Relaxed structures: Immm LiC(101) on Fm-3m BaTe(100)

6 cells of LiC(101) on 4 of BaTe(100), with [010] along [011]; the film is strained by +3.2% and +3.1% in the plane and −1.0% along its normal. The learned potential PET-MAD placed the film on the substrate, for up to three pairs of terminations. DFT then relaxed up to 6 Å on each side of the interface, with the rest of the substrate held and the rest of the film rigid, and the same atoms of each slab alone.

The interface (24 Ba, 84 C, 84 Li and 24 Te atoms), relaxed in r2SCAN+rVV10:
216
Lattice="4.9642 0 0 0 19.8569 0 0 0 53.76" pbc="T T F"
Te 0.005 0.005 7.45
Te 0.005 4.969 7.45
Te 0.005 9.933 7.45
Te 0.005 14.898 7.45
Ba 2.488 2.485 7.529
Ba 2.488 7.449 7.529
Ba 2.488 12.414 7.529
Ba 2.488 17.378 7.529
Ba 0.006 0.006 10.93
Ba 0.006 4.97 10.93
Ba 0.006 9.934 10.93
Ba 0.006 14.898 10.93
Te 2.486 2.489 10.951
Te 2.486 7.453 10.951
Te 2.486 12.417 10.951
Te 2.486 17.381 10.951
Te 0 0 14.452
Ba 2.482 2.482 14.452
Te 0 4.964 14.452
Ba 2.482 7.446 14.452
Te 0 9.928 14.452
Ba 2.482 12.411 14.452
Te 0 14.893 14.452
Ba 2.482 17.375 14.452
Ba 0 0 17.962
Te 2.482 2.482 17.962
Ba 0 4.964 17.962
Te 2.482 7.446 17.962
Ba 0 9.928 17.962
Te 2.482 12.411 17.962
Ba 0 14.893 17.962
Te 2.482 17.375 17.962
Te 4.96 4.964 21.427
Te 4.958 14.892 21.427
Te 4.947 0.001 21.524
Ba 2.468 2.472 21.451
Ba 2.487 7.459 21.45
Te 0.007 9.93 21.526
Ba 2.486 12.399 21.45
Ba 2.467 17.387 21.451
Te 2.433 2.51 24.904
Ba 4.914 4.962 24.866
Te 2.547 7.434 24.9
Te 2.511 12.439 24.901
Ba 0.031 14.887 24.866
Te 2.396 17.362 24.901
Ba 0.001 0.003 25.075
Ba 4.945 9.931 25.082
Li 1.498 3.297 27.522
Li 3.422 13.227 27.52
Li 3.478 6.905 27.556
Li 1.44 16.836 27.558
C 4.502 4.564 28.022
C 0.417 14.493 28.022
C 3.259 4.643 28.177
C 1.66 14.573 28.175
Li 3.698 0.109 28.331
C 0.598 1.179 28.295
C 0.418 7.928 28.288
C 4.314 11.11 28.3
C 4.498 17.856 28.291
C 1.848 1.2 28.373
C 1.667 7.915 28.395
Li 1.212 10.039 28.355
C 3.063 11.129 28.375
C 3.249 17.844 28.398
Li 3.793 2.47 28.869
Li 1.293 5.66 28.856
Li 1.122 12.402 28.867
Li 3.626 15.59 28.855
Li 3.587 8.916 29.026
Li 1.328 18.845 29.031
Li 3.726 4.74 30.459
Li 1.189 14.669 30.459
Li 1.24 1.407 30.551
Li 1.16 7.97 30.594
Li 3.673 11.336 30.552
Li 3.753 17.901 30.595
C 3.096 2.513 31.192
C 4.35 2.506 31.18
C 0.602 5.785 31.193
C 1.855 5.783 31.187
C 4.283 9.107 31.249
C 0.563 12.432 31.184
C 1.817 12.443 31.189
C 3.059 15.71 31.191
C 4.312 15.715 31.188
C 1.884 19.043 31.249
C 3.029 9.111 31.25
C 0.63 19.035 31.254
Li 3.73 0.275 31.911
Li 1.237 3.592 31.881
Li 3.695 6.868 31.899
Li 1.185 10.202 31.911
Li 3.678 13.521 31.881
Li 1.22 16.797 31.899
Li 3.71 2.632 33.471
Li 1.228 5.942 33.471
Li 3.71 9.251 33.471
Li 1.228 12.561 33.471
Li 3.71 15.87 33.471
Li 1.228 19.18 33.471
C 3.085 0.359 34.162
C 4.333 0.471 34.157
C 0.603 3.668 34.162
C 1.851 3.78 34.157
C 3.085 6.978 34.162
C 4.333 7.09 34.157
C 0.603 10.287 34.162
C 1.851 10.399 34.157
C 3.085 13.597 34.162
C 4.333 13.709 34.157
C 0.603 16.906 34.162
C 1.851 17.018 34.157
Li 1.218 1.518 34.849
Li 3.7 4.828 34.849
Li 1.218 8.137 34.849
Li 3.7 11.447 34.849
Li 1.218 14.756 34.849
Li 3.7 18.066 34.849
Li 3.71 0.573 36.415
Li 1.228 3.882 36.415
Li 3.71 7.192 36.415
Li 1.228 10.501 36.415
Li 3.71 13.811 36.415
Li 1.228 17.12 36.415
C 0.603 1.608 37.106
C 1.851 1.721 37.101
C 3.085 4.918 37.106
C 4.333 5.03 37.101
C 0.603 8.227 37.106
C 1.851 8.339 37.101
C 3.085 11.537 37.106
C 4.333 11.649 37.101
C 0.603 14.846 37.106
C 1.851 14.959 37.101
C 3.085 18.156 37.106
C 4.333 18.268 37.101
Li 3.7 2.768 37.793
Li 1.218 6.078 37.793
Li 3.7 9.387 37.793
Li 1.218 12.697 37.793
Li 3.7 16.006 37.793
Li 1.218 19.316 37.793
Li 1.228 1.823 39.359
Li 3.71 5.132 39.359
Li 1.228 8.442 39.359
Li 3.71 11.751 39.359
Li 1.228 15.061 39.359
Li 3.71 18.37 39.359
C 3.085 2.858 40.05
C 4.333 2.97 40.045
C 0.603 6.168 40.05
C 1.851 6.28 40.045
C 3.085 9.477 40.05
C 4.333 9.589 40.045
C 0.603 12.787 40.05
C 1.851 12.899 40.045
C 3.085 16.096 40.05
C 4.333 16.208 40.045
C 0.603 19.406 40.05
C 1.851 19.518 40.045
Li 3.7 0.709 40.737
Li 1.218 4.018 40.737
Li 3.7 7.328 40.737
Li 1.218 10.637 40.737
Li 3.7 13.947 40.737
Li 1.218 17.256 40.737
Li 3.722 3.062 42.3
Li 1.24 6.372 42.3
Li 3.722 9.681 42.3
Li 1.24 12.991 42.3
Li 3.722 16.3 42.3
Li 1.24 19.61 42.3
C 3.1 0.843 42.987
C 4.35 0.85 42.982
C 0.618 4.153 42.987
C 1.868 4.16 42.982
C 3.1 7.462 42.987
C 4.35 7.469 42.982
C 0.618 10.772 42.987
C 1.868 10.778 42.982
C 3.1 14.081 42.987
C 4.35 14.088 42.982
C 0.618 17.39 42.987
C 1.868 17.397 42.982
Li 1.236 1.949 43.684
Li 3.718 5.258 43.684
Li 1.236 8.568 43.684
Li 3.718 11.877 43.684
Li 1.236 15.187 43.684
Li 3.718 18.496 43.684
Li 3.724 0.979 45.269
Li 1.242 4.289 45.269
Li 3.724 7.598 45.269
Li 1.242 10.908 45.269
Li 3.724 14.217 45.269
Li 1.242 17.527 45.269
C 0.62 2.117 45.944
C 1.871 2.119 45.944
C 3.102 5.426 45.944
C 4.353 5.428 45.944
C 0.62 8.736 45.944
C 1.871 8.738 45.944
C 3.102 12.045 45.944
C 4.353 12.047 45.944
C 0.62 15.355 45.944
C 1.871 15.357 45.944
C 3.102 18.664 45.944
C 4.353 18.666 45.944
Li 3.726 3.272 46.398
Li 1.244 6.582 46.398
Li 3.726 9.891 46.398
Li 1.244 13.201 46.398
Li 3.726 16.51 46.398
Li 1.244 19.82 46.398

The strained slab of Immm LiC(101) alone (84 C and 84 Li atoms), relaxed in r2SCAN+rVV10:
168
Lattice="4.9642 0 0 0 19.8569 0 0 0 32" pbc="T T F"
Li 3.693 0.116 6.699
Li 1.211 3.426 6.699
Li 3.694 6.735 6.699
Li 1.211 10.045 6.699
Li 3.693 13.354 6.699
Li 1.212 16.664 6.699
C 0.585 1.258 7.152
C 1.838 1.257 7.151
C 3.067 4.567 7.152
C 4.32 4.567 7.152
C 0.585 7.876 7.152
C 1.838 7.876 7.152
C 3.067 11.186 7.152
C 4.321 11.186 7.151
C 0.585 14.495 7.152
C 1.839 14.495 7.152
C 3.067 17.805 7.152
C 4.321 17.804 7.151
Li 3.694 2.377 7.834
Li 1.212 5.687 7.834
Li 3.694 8.996 7.834
Li 1.212 12.306 7.834
Li 3.695 15.615 7.834
Li 1.212 18.925 7.834
Li 1.214 1.41 9.424
Li 3.696 4.719 9.424
Li 1.214 8.029 9.424
Li 3.697 11.338 9.424
Li 1.215 14.648 9.424
Li 3.697 17.957 9.424
C 3.071 2.505 10.107
C 4.324 2.507 10.103
C 0.589 5.815 10.107
C 1.842 5.816 10.104
C 3.071 9.124 10.107
C 4.324 9.126 10.103
C 0.589 12.434 10.107
C 1.842 12.436 10.103
C 3.071 15.743 10.107
C 4.325 15.745 10.104
C 0.589 19.053 10.107
C 1.843 19.055 10.103
Li 3.7 0.286 10.794
Li 1.218 3.595 10.794
Li 3.7 6.905 10.794
Li 1.218 10.214 10.794
Li 3.7 13.523 10.794
Li 1.218 16.833 10.794
Li 3.72 2.657 12.364
Li 1.237 5.966 12.364
Li 3.72 9.276 12.364
Li 1.237 12.585 12.364
Li 3.72 15.895 12.364
Li 1.237 19.204 12.364
C 4.342 0.495 13.05
C 1.86 3.805 13.05
C 4.342 7.114 13.05
C 1.86 10.424 13.05
C 4.342 13.733 13.05
C 1.86 17.043 13.05
C 3.094 0.383 13.055
C 0.612 3.692 13.055
C 3.094 7.002 13.055
C 0.612 10.312 13.055
C 3.094 13.621 13.055
C 0.612 16.93 13.055
Li 1.227 1.543 13.742
Li 3.709 4.852 13.742
Li 1.227 8.162 13.742
Li 3.709 11.471 13.742
Li 1.227 14.781 13.742
Li 3.709 18.09 13.742
Li 3.72 0.597 15.308
Li 1.237 3.907 15.308
Li 3.72 7.216 15.308
Li 1.237 10.526 15.308
Li 3.72 13.835 15.308
Li 1.237 17.145 15.308
C 0.612 1.633 15.998
C 1.86 1.745 15.994
C 3.094 4.942 15.998
C 4.342 5.054 15.994
C 0.612 8.252 15.998
C 1.86 8.364 15.994
C 3.094 11.561 15.998
C 4.342 11.673 15.994
C 0.612 14.871 15.998
C 1.86 14.983 15.994
C 3.094 18.18 15.998
C 4.342 18.292 15.994
Li 3.709 2.793 16.686
Li 1.227 6.102 16.686
Li 3.709 9.412 16.686
Li 1.227 12.721 16.686
Li 3.709 16.031 16.686
Li 1.227 19.34 16.686
Li 1.237 1.847 18.252
Li 3.72 5.157 18.252
Li 1.237 8.466 18.252
Li 3.72 11.776 18.252
Li 1.237 15.085 18.252
Li 3.72 18.395 18.252
C 3.094 2.883 18.942
C 4.342 2.995 18.938
C 0.612 6.192 18.942
C 1.86 6.304 18.938
C 3.094 9.502 18.942
C 4.342 9.614 18.938
C 0.612 12.811 18.942
C 1.86 12.923 18.938
C 3.094 16.121 18.942
C 4.342 16.233 18.938
C 0.612 19.43 18.942
C 1.86 19.542 18.938
Li 3.709 0.733 19.63
Li 1.227 4.043 19.63
Li 3.709 7.352 19.63
Li 1.227 10.662 19.63
Li 3.709 13.971 19.63
Li 1.227 17.28 19.63
Li 3.731 3.087 21.193
Li 1.249 6.396 21.193
Li 3.731 9.706 21.193
Li 1.249 13.015 21.193
Li 3.731 16.325 21.193
Li 1.249 19.634 21.193
C 3.109 0.868 21.88
C 4.359 0.874 21.875
C 0.627 4.177 21.88
C 1.877 4.184 21.875
C 3.109 7.487 21.88
C 4.359 7.493 21.875
C 0.627 10.796 21.88
C 1.877 10.803 21.875
C 3.109 14.105 21.88
C 4.359 14.112 21.875
C 0.627 17.415 21.88
C 1.877 17.422 21.875
Li 1.245 1.973 22.576
Li 3.727 5.283 22.576
Li 1.245 8.592 22.576
Li 3.727 11.902 22.576
Li 1.245 15.211 22.576
Li 3.727 18.521 22.576
Li 3.733 1.004 24.162
Li 1.251 4.313 24.162
Li 3.733 7.623 24.162
Li 1.251 10.932 24.162
Li 3.733 14.242 24.162
Li 1.251 17.551 24.162
C 0.629 2.141 24.836
C 1.88 2.143 24.837
C 3.111 5.451 24.836
C 4.362 5.453 24.837
C 0.629 8.76 24.836
C 1.88 8.762 24.837
C 3.111 12.07 24.836
C 4.362 12.072 24.837
C 0.629 15.379 24.836
C 1.88 15.381 24.837
C 3.111 18.689 24.836
C 4.362 18.691 24.837
Li 3.735 3.297 25.291
Li 1.253 6.606 25.291
Li 3.735 9.916 25.291
Li 1.253 13.225 25.291
Li 3.735 16.535 25.291
Li 1.253 19.844 25.291
